Relaxed point defects in ZrSiO4 (I41/amd)

Each is one defect in a periodic cell, named by the atoms that it adds and removes. Nearby atoms may have rearranged, and its site needn't be the most stable one. Unless it was free, the lattice is the bulk crystal's, which may come from another functional.

Y in place of one Zr atom (O64Si16YZr15, charge +1), loosely relaxed in r2SCAN:
96
Lattice="6.6239 -6.6239 5.9885 6.6239 6.6239 5.9885 -6.6239 -6.6239 5.9885" pbc="T T T"
O -1.194 -1.714 2.647
O 1.24 -1.67 2.72
Si -0.012 -1.68 3.753
Zr 3.307 1.643 3.759
O 3.303 -2.856 4.165
O 3.252 -0.429 4.17
O -0.084 -2.883 4.845
O -0.093 -0.464 4.83
Zr -0.01 -4.981 5.241
Si 3.203 -1.645 5.242
O -4.531 -4.954 5.668
O -2.097 -4.945 5.674
O 2.08 -4.903 5.655
O 4.524 -4.943 5.659
O 4.541 1.624 5.663
O 2.095 1.655 5.68
O 1.967 -1.673 6.288
O 4.379 -1.592 6.336
Si -3.317 -4.939 6.747
Si 3.302 -4.931 6.724
Zr -0.049 -1.672 6.733
Si 3.323 1.646 6.744
Y 6.455 -1.749 6.827
Zr 6.669 4.954 6.756
O 6.603 0.499 7.095
O 6.618 -6.269 7.202
O 0.049 -6.2 7.16
O 6.669 -3.874 7.159
O -0.069 -3.754 7.197
O 6.641 2.899 7.173
O -3.292 -6.162 7.821
O 3.295 -6.169 7.76
O -3.36 -3.712 7.823
O 3.314 -3.72 7.812
O 3.285 0.438 7.83
O 3.355 2.874 7.8
Zr 3.381 -8.27 8.155
Si 0.009 -4.995 8.246
Si 6.615 1.655 8.227
Zr -3.295 -8.263 8.258
Si 6.64 -5.041 8.259
Zr 3.281 -1.633 8.266
O 1.294 -8.435 8.573
O 1.209 -1.666 8.649
O -1.216 -1.658 8.668
O 7.888 -1.674 8.688
O -1.154 -8.149 8.76
O 5.352 -1.674 8.793
O 1.234 -4.952 9.311
O 5.417 -4.959 9.32
O 7.848 -5.033 9.343
O 5.397 1.635 9.307
O 7.831 1.658 9.307
O -1.179 -5.082 9.364
Si 0.129 -8.474 9.664
Zr 3.336 -4.907 9.708
Si 0.016 -1.658 9.733
Zr 3.3 1.659 9.734
Zr 9.928 1.686 9.731
Si 6.649 -1.672 9.757
O 3.477 -7.003 10.003
O 3.273 -9.472 10.131
O 3.297 -2.855 10.187
O 9.997 -2.878 10.184
O 3.294 -0.417 10.189
O 9.97 -0.424 10.183
O -0.057 -9.6 10.757
O 0.669 -7.211 10.781
O 0.013 -2.88 10.804
O 6.676 -2.89 10.832
O 0.023 -0.46 10.815
O 6.669 -0.445 10.82
Si 3.287 -8.174 11.058
Zr 6.615 -4.983 11.249
Si 9.977 -1.65 11.241
Zr -0.005 -11.651 11.252
Zr 0.034 -4.886 11.262
Si 3.336 -1.637 11.259
O 2.111 -4.941 11.645
O 1.722 -7.804 11.688
O 4.533 -4.978 11.664
O 8.749 -1.654 12.28
O 11.199 -1.652 12.295
O 2.125 -1.647 12.343
O 4.564 -1.642 12.329
O 4.208 -8.253 12.359
Si 3.316 -4.963 12.737
Zr 6.658 -1.666 12.707
O 6.604 -6.214 13.146
O 6.583 -3.759 13.177
O 3.244 -6.195 13.804
O 3.343 -3.741 13.812
Si 6.606 -5 14.229
Zr 3.343 -8.258 14.356
O 5.384 -5.037 15.294
O 7.835 -4.987 15.292

Y in place of one Zr atom (O168Si42YZr41, charge -1), relaxed in r2SCAN:
252
Lattice="-13.2479 0 5.9885 -6.6239 -13.2479 0 3.312 3.312 14.9712" pbc="T T T"
O -4.431 -8.28 0.348
Si -3.312 -4.967 0.748
O -6.624 -12.885 1.199
O -6.624 -10.473 1.15
O -9.929 -12.814 1.819
O -3.304 -6.179 1.829
O -3.318 -3.745 1.819
Si -6.624 -11.646 2.247
Si -6.625 -4.915 2.246
Zr -3.312 -1.656 2.248
O -1.224 -1.677 2.677
O -5.4 -1.633 2.677
O -7.885 -8.281 2.764
O -5.357 -8.281 2.765
O -12.028 -11.595 3.318
O -7.84 -11.614 3.329
O -7.841 -4.944 3.328
O -5.409 -4.944 3.327
Zr -9.933 -11.587 3.744
Zr -9.934 -4.974 3.744
Zr -3.318 -4.972 3.744
Si -6.622 -1.644 3.744
Si -6.621 -8.28 3.767
O -9.953 -9.509 4.18
O -9.954 -7.052 4.18
O -3.287 -7.051 4.181
O -9.935 -2.877 4.166
O -3.315 -2.877 4.17
O -3.309 -0.435 4.17
O -13.224 -9.502 4.81
O -6.621 -9.503 4.846
O -13.224 -7.057 4.81
O -6.622 -7.057 4.845
O -6.623 -2.866 4.816
O -6.624 -0.429 4.822
O -0.002 -0.446 4.817
Zr -13.245 -11.586 5.24
Zr -6.624 -11.589 5.244
Si -9.932 -8.28 5.238
Zr -13.247 -4.974 5.238
Zr -6.625 -4.97 5.243
Si -9.936 -1.658 5.239
Si -3.313 -1.656 5.24
O -17.77 -11.6 5.657
O -15.335 -11.587 5.669
O -11.156 -11.598 5.668
O -8.715 -11.59 5.669
O -11.157 -4.961 5.668
O -8.717 -4.968 5.669
O -4.534 -4.968 5.668
O -2.094 -4.963 5.669
O -15.267 -8.281 6.287
O -11.143 -8.281 6.323
O -8.714 -8.281 6.314
O -4.523 -8.281 6.314
O -11.153 -1.666 6.313
O -8.716 -1.656 6.312
O -4.532 -1.654 6.312
O -2.093 -1.657 6.313
Si -16.559 -11.593 6.738
Si -9.936 -11.592 6.738
Zr -13.231 -8.282 6.743
Zr -6.62 -8.279 6.741
Si -9.937 -4.968 6.739
Si -3.315 -4.968 6.738
Zr -13.249 -1.672 6.731
Zr -6.625 -1.656 6.735
O -13.24 -10.376 7.164
O -6.623 -10.374 7.172
O -13.241 -6.193 7.165
O -6.629 -6.187 7.169
O -13.251 -3.759 7.161
O -6.63 -3.746 7.16
O -6.626 0.434 7.165
O 0 0.433 7.163
O -16.551 -10.382 7.819
O -9.935 -10.374 7.812
O -9.937 -6.188 7.812
O -3.314 -6.189 7.808
O -9.936 -3.75 7.813
O -3.317 -3.746 7.808
O -9.939 0.431 7.807
O -3.312 0.435 7.809
Si -13.247 -11.594 8.236
Zr -16.571 -8.279 8.228
Zr -9.931 -8.281 8.235
Zr -3.312 -8.279 8.235
Si -13.249 -4.975 8.236
Si -6.629 -4.965 8.234
Zr -9.939 -1.657 8.235
Zr -3.313 -1.658 8.234
Si 0.001 1.652 8.236
O -14.464 -8.283 8.658
O -12.021 -8.283 8.67
O -7.844 -8.281 8.661
O -5.402 -8.282 8.66
O -12.025 -1.678 8.667
O -7.846 -1.657 8.658
O -5.407 -1.654 8.658
O -1.22 -1.655 8.658
O -18.655 -11.617 9.317
O -14.466 -11.596 9.309
O -12.027 -11.594 9.308
O -14.468 -4.968 9.309
O -12.029 -4.972 9.307
O -7.848 -4.965 9.308
O -5.408 -4.963 9.3
O -1.219 1.65 9.308
O 1.22 1.653 9.308
Zr -16.563 -11.586 9.733
Si -13.251 -8.283 9.732
Si -6.623 -8.282 9.731
Zr -9.937 -4.968 9.734
Zr -3.317 -4.969 9.728
Si -13.25 -1.666 9.733
Si -6.626 -1.655 9.73
Si -0.001 -1.655 9.73
Zr -3.31 1.654 9.732
O -3.313 -0.435 10.148
O -16.535 -9.509 10.17
O -9.931 -9.501 10.157
O -9.933 -7.06 10.157
O -3.312 -7.066 10.154
O -9.934 -2.876 10.159
O -3.314 -2.869 10.153
O -9.934 -0.437 10.155
O -13.25 -9.502 10.806
O -6.629 -9.503 10.801
O -13.251 -7.064 10.805
O -6.623 -7.061 10.8
O -13.249 -2.883 10.809
O -6.626 -2.875 10.8
O -6.63 -0.434 10.801
O 0.006 -0.434 10.8
Si -16.552 -8.28 11.227
Si -9.934 -8.281 11.228
Si -3.311 -8.286 11.229
Zr -13.255 -4.972 11.228
Zr -6.623 -4.969 11.225
Si -9.935 -1.654 11.229
Si -3.313 -1.65 11.23
Zr -6.625 1.654 11.229
Zr 0.001 1.656 11.23
O -11.165 -4.969 11.647
O -4.536 -4.968 11.624
O -2.092 -4.968 11.623
O -17.779 -11.594 11.656
O -15.338 -11.599 11.656
O -8.726 -4.968 11.652
O -4.532 1.655 11.652
O -2.093 1.654 11.651
O 2.094 1.659 11.652
O -15.337 -8.28 12.309
O -11.156 -8.282 12.297
O -8.715 -8.279 12.301
O -4.54 -8.304 12.288
O -11.157 -1.652 12.299
O -8.717 -1.653 12.302
O -4.541 -1.632 12.288
O -2.084 -1.633 12.288
Zr -13.248 -8.28 12.726
Zr -6.618 -8.277 12.724
Si -9.948 -4.967 12.723
Si -3.314 -4.968 12.703
Zr -13.249 -1.658 12.724
Zr -6.619 -1.659 12.724
Zr -0.006 -1.66 12.724
Si -9.935 1.654 12.726
Si -3.312 1.654 12.725
O -6.628 -10.373 13.148
O -13.249 -6.188 13.148
O -6.648 -6.185 13.139
O -6.648 -3.751 13.139
O -13.248 -3.749 13.149
O -6.628 0.438 13.149
O 0.004 0.437 13.147
O -13.249 -10.372 13.15
O -3.313 -6.233 13.704
O -3.312 -3.703 13.703
O -16.558 -10.374 13.797
O -9.937 -10.366 13.79
O -9.959 -6.19 13.79
O -9.96 -3.743 13.789
O -9.937 0.435 13.8
O -3.313 0.44 13.799
Zr -9.936 -8.274 14.221
Zr -3.311 -8.268 14.229
Si -13.254 -4.969 14.22
Si -6.676 -4.968 14.221
Zr -9.937 -1.658 14.222
Zr -3.312 -1.668 14.229
Si -6.625 1.656 14.223
Si 0 1.656 14.221
O -14.466 -8.282 14.649
O -12.029 -8.28 14.644
O -7.847 -8.275 14.65
O -5.413 -8.289 14.638
O -12.03 -1.655 14.644
O -5.414 -1.647 14.638
O -1.211 -1.646 14.639
O -7.848 -1.659 14.65
O -14.476 -4.968 15.284
O -12.039 -4.968 15.296
O -7.916 -4.966 15.267
O -5.503 -4.968 15.317
O 1.218 1.648 15.294
O -7.845 1.656 15.294
O -5.407 1.663 15.295
O -1.219 1.664 15.293
Si -13.246 -8.281 15.72
Si -6.624 -8.28 15.719
Zr -9.95 -4.966 15.726
Y -3.311 -4.969 15.72
Si -6.625 -1.655 15.72
Zr -9.936 1.658 15.72
Zr -3.312 1.672 15.714
O -16.558 -9.502 16.137
O -9.937 -9.489 16.142
O -9.943 -7.056 16.145
O -9.944 -2.87 16.143
O -3.312 -2.775 16.121
O -9.937 -0.434 16.145
O -3.313 -0.363 16.169
O -13.241 -9.501 16.791
O -13.248 -7.06 16.788
O -6.632 -7.068 16.799
O -13.25 -2.876 16.788
O -6.631 -2.866 16.8
O -6.621 -0.431 16.789
Si -9.937 -8.274 17.219
Zr -13.253 -4.969 17.214
Zr -6.608 -4.968 17.209
Si -9.938 -1.653 17.218
Zr -6.621 1.658 17.219
O -11.151 -4.966 17.648
O -8.71 -4.966 17.634
O -8.715 1.658 17.64
O -4.534 1.678 17.648
O -15.332 -8.303 18.277
O -11.156 -8.277 18.292
O -11.157 -1.656 18.289
O -8.717 -1.65 18.288
Zr -13.253 -8.278 18.714
Si -9.921 -4.967 18.712
Si -9.934 1.659 18.714
O -13.227 -6.185 19.129
O -13.227 -3.752 19.129
O -6.623 2.875 19.14
O -9.935 0.431 19.779
O -9.934 2.873 19.788
Si -13.195 -4.968 20.211
O -12.024 -1.661 20.638
